Relaxed structures from a DFT study of the asymmetric 43.2° grain boundary (5 -8 4)/(-10 -2 1) (Σ35) in L12 Al3Sc

They can include metastable forms and reference structures, such as a clean host or a free molecule. Learned potentials proposed many of the starting structures, and made any amorphous part.

A form of the boundary (243 Al and 81 Sc atoms), relaxed in r2SCAN:
324
Lattice="9.1379 0 -0.0014 0 18.7272 0.011 3.3791 7.5874 33.2641" pbc="T T T"
Al 4.569 0 0
Sc 6.397 2.234 0.196
Al 1.831 11.598 0.218
Al 8.223 4.463 0.384
Al 3.661 13.82 0.42
Sc 0.911 6.69 0.577
Al 5.485 16.042 0.616
Al 2.743 8.918 0.791
Al 7.313 18.279 0.793
Al 9.14 1.79 0.987
Sc 4.578 11.147 1.015
Al 1.815 4.014 1.18
Al 6.406 13.368 1.23
Al 3.653 6.242 1.366
Sc 8.231 15.6 1.418
Al 5.486 8.474 1.588
Al 0.916 17.837 1.593
Sc 2.739 1.345 1.79
Al 7.313 10.695 1.82
Al 4.573 3.567 1.987
Al 9.136 12.926 2.036
Sc 6.393 5.798 2.183
Al 1.834 15.144 2.208
Al 8.22 8.018 2.398
Al 3.64 17.379 2.396
Al 5.478 0.898 2.579
Sc 0.913 10.248 2.607
Al 7.326 3.136 2.794
Al 2.749 12.484 2.814
Al 9.129 5.355 3
Sc 4.575 14.702 3.035
Al 1.813 7.57 3.168
Al 6.392 16.934 3.183
Al 3.666 9.807 3.393
Sc 8.215 19.184 3.377
Al 0.904 2.704 3.597
Al 5.499 12.031 3.639
Sc 2.737 4.916 3.742
Al 7.337 14.266 3.844
Al 4.568 7.135 3.944
Al 9.165 16.501 3.991
Sc 6.405 9.356 4.229
Al 1.819 18.774 4.19
Al 3.636 2.247 4.385
Al 8.235 11.586 4.445
Al 5.48 4.459 4.578
Sc 0.948 13.818 4.647
Al 7.3 6.684 4.79
Al 2.747 16.046 4.84
Sc 4.547 18.295 4.927
Al 9.11 8.872 5.004
Al 6.438 1.799 5.222
Al 1.835 11.139 5.184
Sc 8.194 4.08 5.469
Al 3.676 13.386 5.478
Al 0.929 6.199 5.648
Al 5.52 15.606 5.639
Sc 2.71 8.419 5.713
Al 7.277 17.778 5.719
Al 9.183 1.453 6
Al 4.568 10.661 6.036
Al 1.862 3.569 6.22
Sc 6.394 12.887 6.242
Al 3.708 5.807 6.303
Al 8.256 15.213 6.376
Sc 0.931 17.482 6.533
Al 5.431 7.933 6.554
Sc 4.603 3.089 6.935
Al 2.63 19.755 6.88
Al 7.237 10.214 7.033
Al 9.132 12.384 7.041
Al 3.646 16.768 7.301
Sc 8.151 7.439 7.423
Al 0.827 9.748 7.443
Al 5.449 19.138 7.421
Sc 2.705 12.03 7.751
Al 7.263 2.706 7.939
Al 8.083 18.804 7.974
Al 9.309 4.699 8.145
Al 4.573 14.308 8.053
Al 6.258 5.343 8.216
Al 3.554 9.238 8.233
Sc 1.512 14.913 8.377
Sc 6.413 16.551 8.376
Al 1.862 7.14 8.464
Al 3.245 4.756 8.611
Al 7.695 13.947 8.644
Al 5.747 8.191 9.167
Al 9.904 17.525 9.391
Sc 3.515 18.578 9.437
Al 8.234 9.283 9.541
Al 1.723 10.224 9.846
Al 4.522 11.065 9.812
Al 6.309 19.345 9.85
Sc 9.124 20.382 9.893
Al 2.666 2.516 9.961
Al 7.152 11.767 9.999
Al 9.836 12.699 10.073
Sc 5.35 3.34 10.204
Al 3.381 13.505 10.324
Al 8.041 4.193 10.485
Al 6.052 14.507 10.607
Sc 1.584 5.184 10.693
Al 8.868 15.394 10.735
Al 4.451 6.012 10.783
Sc 7.223 6.865 11.008
Al 2.599 16.223 10.958
Al 9.948 7.878 11.176
Al 5.338 17.138 11.196
Sc 3.597 8.672 11.345
Al 8.09 18.013 11.414
Al 6.302 9.595 11.631
Al 1.681 18.943 11.624
Al 4.413 19.878 11.831
Sc 9.01 10.545 11.925
Al 2.626 11.39 12.08
Al 7.187 20.747 12.052
Al 9.93 2.917 12.253
Sc 5.323 12.266 12.272
Al 3.523 3.811 12.418
Al 8.048 13.191 12.371
Al 6.228 4.694 12.622
Sc 1.651 14.057 12.618
Al 8.985 5.603 12.842
Al 4.395 14.943 12.834
Al 2.636 6.496 13
Sc 7.144 15.817 13.057
Al 5.358 7.361 13.212
Al 9.892 16.723 13.19
Al 8.099 8.262 13.427
Sc 3.493 17.622 13.408
Al 1.72 9.143 13.624
Al 6.249 18.505 13.589
Al 4.433 10.028 13.826
Sc 9.003 19.413 13.838
Al 7.165 10.934 14.047
Al 2.605 20.306 14.039
Sc 5.346 21.183 14.23
Al 9.922 11.844 14.25
Al 8.085 3.362 14.439
Al 3.506 12.728 14.44
Sc 1.69 4.261 14.62
Al 6.253 13.613 14.64
Al 4.435 5.143 14.818
Al 8.987 14.511 14.824
Sc 7.175 6.038 15.028
Al 2.577 15.403 15.026
Al 9.92 6.93 15.231
Al 5.321 16.283 15.225
Sc 3.526 7.81 15.435
Al 8.073 17.182 15.423
Al 6.263 8.705 15.621
Al 1.678 18.065 15.622
Sc 9.004 9.599 15.831
Al 4.424 18.958 15.824
Al 2.61 10.486 16.031
Al 7.164 19.858 16.032
Sc 5.349 11.378 16.229
Al 9.909 20.751 16.235
Al 8.087 12.274 16.448
Al 3.512 21.639 16.429
Al 6.256 3.803 16.63
Sc 10.825 13.167 16.629
Al 9 4.696 16.831
Al 4.425 14.06 16.812
Al 2.603 5.583 17.025
Sc 7.162 14.956 17.032
Al 5.348 6.476 17.229
Al 9.902 15.849 17.229
Al 8.088 7.376 17.436
Sc 3.508 16.735 17.429
Al 10.834 8.269 17.638
Al 6.249 17.629 17.639
Al 4.438 9.152 17.837
Sc 8.986 18.524 17.825
Al 7.191 10.051 18.036
Al 2.592 19.404 18.029
Al 9.935 10.931 18.234
Sc 5.337 20.296 18.232
Al 3.525 11.823 18.436
Al 8.077 21.191 18.442
Al 6.259 12.721 18.62
Sc 10.822 22.073 18.64
Al 9.006 13.606 18.82
Al 4.427 22.972 18.821
Sc 7.166 5.151 19.03
Al 2.59 14.49 19.01
Al 9.907 6.028 19.221
Al 5.347 15.4 19.213
Sc 3.508 6.921 19.422
Al 8.079 16.306 19.434
Al 10.792 17.192 19.637
Al 6.263 7.829 19.671
Al 4.413 18.072 19.834
Sc 9.019 8.712 19.852
Al 7.154 18.973 20.048
Al 2.62 9.612 20.07
Sc 5.368 10.517 20.203
Al 9.875 19.838 20.26
Al 8.117 11.392 20.426
Al 3.527 20.731 20.418
Sc 10.86 12.277 20.642
Al 6.284 21.64 20.638
Al 8.989 22.523 20.843
Al 4.464 13.143 20.889
Sc 7.189 14.068 20.988
Al 2.582 23.417 21.007
Al 5.324 5.587 21.208
Al 9.885 14.944 21.18
Sc 3.502 15.79 21.335
Al 8.099 6.456 21.429
Al 10.83 7.391 21.636
Al 6.209 16.739 21.629
Al 4.422 8.321 21.847
Sc 8.915 17.662 21.916
Al 7.174 9.196 22.064
Al 2.564 18.457 22.084
Al 9.912 10.111 22.302
Sc 5.289 19.469 22.252
Al 3.644 10.94 22.526
Al 8.061 20.323 22.477
Sc 10.928 21.151 22.567
Al 6.46 11.827 22.653
Al 4.471 22.142 22.775
Al 9.131 12.829 22.936
Sc 7.162 22.994 23.056
Al 2.676 13.635 23.187
Al 5.36 14.567 23.261
Al 9.846 23.818 23.299
Sc 3.388 5.952 23.367
Al 6.203 6.989 23.411
Al 7.99 15.269 23.448
Al 10.788 16.11 23.414
Al 4.277 17.051 23.719
Sc 8.997 7.756 23.823
Al 2.608 8.809 23.87
Al 6.765 18.144 24.093
Al 4.817 12.387 24.616
Al 9.267 21.578 24.649
Al 10.65 19.194 24.796
Sc 6.099 9.783 24.884
Sc 11 11.422 24.883
Al 8.958 17.096 25.027
Al 6.254 20.992 25.044
Al 3.203 21.635 25.115
Al 7.939 12.026 25.207
Al 4.428 7.53 25.286
Al 5.249 23.628 25.321
Sc 9.807 14.305 25.509
Al 7.062 7.196 25.84
Al 11.685 16.586 25.817
Sc 4.361 18.895 25.837
Al 8.866 9.566 25.959
Al 3.38 13.95 26.219
Al 5.275 16.12 26.228
Sc 7.908 23.245 26.326
Al 9.882 6.579 26.38
Sc 11.581 8.852 26.727
Al 7.081 18.402 26.706
Al 4.256 11.122 26.884
Sc 6.118 13.448 27.019
Al 8.804 20.527 26.957
Al 10.65 22.765 27.04
Al 7.944 15.673 27.224
Al 3.328 24.881 27.26
Al 5.234 8.557 27.541
Sc 9.802 17.915 27.547
Al 6.992 10.728 27.621
Al 11.583 20.135 27.613
Al 8.836 12.948 27.782
Sc 4.318 22.254 27.791
Al 6.073 24.536 28.038
Al 10.677 15.195 28.077
Sc 7.965 8.039 28.333
Al 3.402 17.462 28.256
Al 9.765 10.288 28.42
Al 5.212 19.651 28.47
Sc 11.564 12.516 28.613
Al 7.032 21.876 28.682
Al 4.276 14.748 28.815
Al 8.876 24.087 28.875
Sc 6.107 16.978 29.031
Al 10.693 7.56 29.07
Al 3.347 9.833 29.27
Al 7.944 19.199 29.316
Al 5.175 12.068 29.416
Sc 9.775 21.419 29.519
Al 7.012 14.303 29.621
Al 11.608 23.63 29.663
Sc 4.296 7.15 29.883
Al 8.846 16.528 29.867
Al 6.12 9.4 30.077
Al 10.699 18.764 30.092
Sc 7.937 11.632 30.225
Al 3.383 20.979 30.26
Al 9.763 13.85 30.446
Al 5.185 23.198 30.466
Sc 11.599 16.087 30.653
Al 7.033 25.437 30.681
Al 8.872 8.956 30.864
Al 4.292 18.316 30.862
Al 10.678 11.19 31.052
Sc 6.118 20.536 31.077
Al 3.376 13.409 31.225
Al 7.939 22.767 31.273
Al 5.198 15.639 31.44
Sc 9.773 24.989 31.47
Al 11.596 8.497 31.667
Al 7.025 17.86 31.673
Sc 4.281 10.734 31.842
Al 8.859 20.092 31.894
Al 6.105 12.966 32.03
Al 10.696 22.32 32.08
Sc 7.934 15.187 32.245
Al 3.371 24.544 32.273
Al 5.199 8.055 32.467
Al 9.768 17.416 32.469
Al 7.027 10.292 32.644
Sc 11.601 19.644 32.683
Al 8.851 12.515 32.84
Al 4.289 21.872 32.876
Al 10.681 14.736 33.042
Sc 6.115 24.1 33.064
Al 3.379 16.951 33.264

A form of the boundary (240 Al and 80 Sc atoms), relaxed in r2SCAN:
320
Lattice="9.1379 0 -0.0046 0 18.7272 -0.0082 -0.2692 6.7067 32.7251" pbc="T T T"
Al 0 0 0
Al 4.569 9.364 0
Sc 1.819 2.227 0.236
Al 6.4 11.596 0.179
Al 3.648 4.461 0.433
Al 8.229 13.824 0.369
Sc 5.48 6.689 0.64
Al 0.917 16.052 0.588
Al 7.306 8.915 0.826
Al 2.733 18.274 0.8
Al 4.567 1.778 1.008
Sc 0.012 11.14 0.957
Al 6.386 4.013 1.234
Al 1.829 13.376 1.156
Al 8.222 6.249 1.436
Sc 3.654 15.604 1.363
Al 0.914 8.474 1.606
Al 5.481 17.841 1.561
Sc 7.312 1.335 1.815
Al 2.746 10.72 1.78
Al 0.004 3.569 2.037
Al 4.578 12.93 1.961
Sc 1.824 5.807 2.247
Al 6.412 15.155 2.159
Al 3.658 8.011 2.434
Al 8.236 17.382 2.382
Al 0.91 0.885 2.615
Sc 5.463 10.245 2.585
Al 7.323 12.484 2.74
Al 2.744 3.123 2.822
Sc 0.022 14.716 3.002
Al 4.561 5.373 3.057
Al 6.386 7.595 3.283
Al 1.841 16.921 3.253
Al 8.208 9.791 3.394
Sc 3.637 19.154 3.402
Al 0.924 12.046 3.54
Al 5.464 2.671 3.602
Al 2.764 14.238 3.73
Sc 7.315 4.927 3.815
Al 4.595 16.486 3.904
Al -0.012 7.191 4.051
Sc 1.837 9.394 4.158
Al 6.376 18.727 4.181
Al 8.205 2.242 4.437
Al 3.671 11.592 4.407
Sc 5.52 13.794 4.574
Al 0.916 4.469 4.658
Al 7.325 16.037 4.765
Al 2.727 6.704 4.916
Al 4.539 8.858 5.031
Sc 9.08 18.272 4.976
Al 6.404 11.121 5.086
Al 1.76 1.78 5.2
Al 8.237 13.377 5.326
Sc 3.654 3.991 5.429
Al 5.476 6.271 5.779
Al 0.841 15.657 5.84
Al -0.013 10.729 5.881
Al 4.438 19.941 6.003
Al 6.405 3.663 6.079
Sc 7.227 8.552 6.093
Sc 1.809 13.011 6.12
Al 3.663 15.197 6.119
Al 2.641 17.802 6.054
Al 8.388 5.911 6.342
Sc 5.467 17.335 6.445
Al 0.944 8.169 6.545
Al 2.609 10.359 6.759
Al 7.195 19.583 6.815
Al 6.575 14.767 7.133
Sc 8.971 3.255 7.153
Al 1.92 5.305 7.306
Al 5.115 10.22 7.372
Sc 7.236 11.981 7.532
Al 0.727 19.266 7.465
Al 4.438 13.019 7.594
Al 2.605 2.589 7.735
Sc 3.63 7.711 7.683
Al 5.331 2.499 8.029
Al 4.518 4.981 8.22
Al 9.008 14.251 8.228
Al 0.822 11.672 8.402
Al 7.043 6.088 8.533
Sc 2.514 15.464 8.554
Sc 8.04 17.158 8.704
Al 0.614 6.969 8.813
Al 5.289 16.163 8.964
Al 8.745 9.512 9.122
Al 6.203 8.703 9.157
Sc 4.369 18.897 9.231
Al 2.755 10.221 9.438
Al 1.644 17.983 9.484
Al 7.217 19.849 9.601
Al 5.41 11.409 9.788
Sc 0.84 20.699 9.9
Al 8.055 12.314 10.138
Al 3.57 2.856 10.168
Sc 6.303 3.801 10.232
Al 8.982 4.669 10.239
Al 1.751 13.227 10.228
Al 4.461 14.006 10.309
Sc 2.583 5.551 10.436
Al 7.134 14.908 10.523
Al 5.286 6.49 10.637
Al 0.662 15.78 10.725
Sc 8.046 7.374 10.974
Al 3.519 16.702 10.998
Al 1.691 8.226 11.058
Al 6.265 17.602 11.131
Sc 4.415 9.129 11.379
Al 8.936 18.47 11.394
Al 7.159 10.046 11.539
Al 2.637 19.37 11.628
Sc 0.819 10.913 11.69
Al 5.367 20.243 11.766
Al 3.54 11.822 11.93
Al 8.088 21.171 11.99
Al 1.682 3.368 12.176
Sc 6.244 12.725 12.242
Al 4.436 4.272 12.363
Al 8.993 13.603 12.392
Al 7.183 5.128 12.552
Sc 2.587 14.499 12.58
Al 0.781 6.018 12.706
Al 5.347 15.386 12.764
Al 3.487 6.908 12.897
Sc 8.076 16.268 13.011
Al 6.241 7.8 13.143
Al 1.673 17.168 13.178
Al 9.003 8.703 13.321
Sc 4.434 18.045 13.395
Al 2.593 9.59 13.531
Al 7.165 18.947 13.582
Al 5.339 10.48 13.76
Sc 0.766 19.844 13.791
Al 8.096 11.364 13.957
Al 3.52 20.736 13.968
Al 1.688 12.259 14.158
Sc 6.257 21.628 14.16
Al 8.995 3.792 14.373
Al 4.412 13.158 14.378
Sc 2.601 4.688 14.549
Al 7.17 14.055 14.592
Al 5.342 5.579 14.747
Al 0.774 14.946 14.788
Sc 8.082 6.469 14.936
Al 3.515 15.833 14.99
Al 1.683 7.359 15.122
Al 6.245 16.715 15.191
Sc 4.419 8.25 15.329
Al 8.997 17.616 15.394
Al 7.168 9.142 15.538
Al 2.596 18.499 15.586
Sc 0.774 10.026 15.742
Al 5.339 19.399 15.786
Al 3.512 10.926 15.947
Al 8.083 20.291 15.985
Sc 6.254 11.817 16.152
Al 1.682 21.182 16.172
Al 8.995 12.71 16.359
Al 4.426 22.073 16.356
Al 7.17 4.238 16.556
Sc 2.599 13.603 16.576
Al 0.769 5.129 16.743
Al 5.341 14.494 16.781
Al 3.514 6.021 16.942
Sc 8.078 15.393 16.986
Al 6.257 6.921 17.142
Al 1.684 16.278 17.19
Al 8.994 7.804 17.329
Sc 4.433 17.169 17.399
Al 2.607 8.704 17.537
Al 7.169 18.061 17.605
Al 5.338 9.587 17.738
Sc 0.771 18.951 17.792
Al 8.079 10.473 17.94
Al 3.511 19.84 17.981
Al 1.683 11.364 18.136
Sc 6.251 20.732 18.179
Al 4.44 12.261 18.35
Al -0.143 21.627 18.355
Al 7.164 13.16 18.57
Sc 2.596 22.519 18.559
Al 5.333 4.684 18.76
Al 0.756 14.056 18.771
Sc 8.086 5.576 18.937
Al 3.513 14.94 18.968
Al 1.687 6.473 19.146
Al 6.259 15.829 19.196
Sc 4.418 7.375 19.333
Al -0.151 16.717 19.407
Al 7.179 8.252 19.55
Al 2.611 17.62 19.585
Sc 0.776 9.151 19.717
Al 5.365 18.512 19.831
Al 3.505 10.033 19.964
Al 8.072 19.401 20.022
Sc 6.265 10.921 20.148
Al 1.67 20.292 20.176
Al -0.141 11.817 20.336
Al 4.416 21.147 20.365
Sc 2.608 12.695 20.486
Al 7.17 22.052 20.551
Al 0.764 4.248 20.738
Al 5.312 13.598 20.798
Al 3.485 5.177 20.962
Sc 8.034 14.507 21.038
Al 6.216 6.05 21.1
Al 1.693 15.373 21.189
Al -0.083 6.949 21.333
Sc 4.437 16.29 21.349
Al 2.587 7.817 21.596
Al 5.334 8.717 21.73
Al 7.162 17.193 21.67
Sc 0.806 18.045 21.754
Al 8.19 9.64 22.003
Al 3.566 18.93 22.091
Al 1.719 10.511 22.205
Sc 6.269 19.868 22.292
Al 4.392 11.414 22.419
Al 7.101 12.192 22.5
Al -0.13 20.751 22.489
Sc 2.55 21.618 22.496
Al 0.797 13.105 22.59
Al 5.282 22.563 22.56
Sc 8.013 4.721 22.828
Al 3.442 14.011 22.94
Al 1.635 5.571 23.127
Al 7.208 7.436 23.244
Al 6.097 15.199 23.289
Sc 4.483 6.523 23.497
Al 0.107 15.907 23.606
Al 2.65 16.716 23.571
Al 3.563 9.257 23.764
Al 8.238 18.45 23.915
Sc 0.812 8.261 24.024
Sc 6.339 9.955 24.174
Al 1.809 19.332 24.195
Al 8.03 13.747 24.326
Al -0.156 11.169 24.499
Al 4.334 20.438 24.508
Al 3.522 22.92 24.699
Sc 5.222 17.709 25.045
Al 6.247 22.83 24.993
Al 4.414 12.401 25.134
Sc 1.616 13.438 25.196
Al 8.125 6.153 25.263
Al 3.738 15.2 25.356
Al 6.933 20.114 25.422
Al 2.277 10.652 25.595
Sc -0.119 22.165 25.574
Al 1.657 5.837 25.913
Al 6.243 15.06 25.969
Al 7.908 17.251 26.183
Sc 3.386 8.084 26.283
Al 0.464 19.509 26.385
Al 5.19 10.222 26.609
Sc 7.043 12.409 26.608
Sc 1.626 16.867 26.635
Al 2.447 21.757 26.649
Al 4.414 5.479 26.725
Al 6.211 7.618 26.674
Al 8.865 14.69 26.847
Al 8.011 9.762 26.887
Al 3.376 19.148 26.948
Sc 5.198 21.429 27.299
Al 0.615 12.042 27.402
Al 7.092 23.64 27.528
Al 2.448 14.298 27.641
Al 4.314 16.561 27.697
Sc -0.228 7.148 27.752
Al 6.125 18.716 27.812
Al 1.527 9.382 27.963
Al 7.937 20.95 28.07
Sc 3.332 11.625 28.154
Al 5.181 13.827 28.321
Al 0.647 23.178 28.291
Al 2.476 6.693 28.546
Sc 7.016 16.026 28.57
Al 8.864 18.228 28.677
Al 4.257 8.934 28.824
Sc 1.537 20.492 28.913
Al 6.088 11.181 28.997
Al 3.388 22.749 29.126
Al 7.928 13.373 29.188
Sc 5.216 6.266 29.325
Al 0.644 15.628 29.334
Al 2.467 17.825 29.444
Al 7.011 8.498 29.475
Sc 8.83 10.703 29.726
Al 4.292 20.046 29.671
Al 6.109 22.296 29.906
Al 1.529 12.935 29.988
Sc 3.39 15.175 30.143
Al 7.942 24.535 30.113
Al 0.617 8.037 30.346
Al 5.195 17.409 30.294
Sc 7.029 19.613 30.48
Al 2.441 10.264 30.569
Al 8.848 21.851 30.691
Al 4.274 12.49 30.767
Al 6.107 14.7 30.947
Sc 1.54 24.084 30.913
Al 7.938 16.946 31.122
Al 3.371 7.578 31.167
Al 0.63 19.171 31.292
Sc 5.199 9.816 31.365
Al 2.466 21.407 31.493
Al 7.023 12.044 31.572
Al 4.285 23.641 31.719
Sc 8.841 14.28 31.771
Al 6.119 7.146 31.928
Al 1.547 16.504 31.902
Al 7.935 9.367 32.14
Sc 3.372 18.731 32.088
Al 5.205 20.959 32.295
Al 0.624 11.596 32.359
Al 2.452 13.824 32.549
Sc 7.033 23.192 32.492
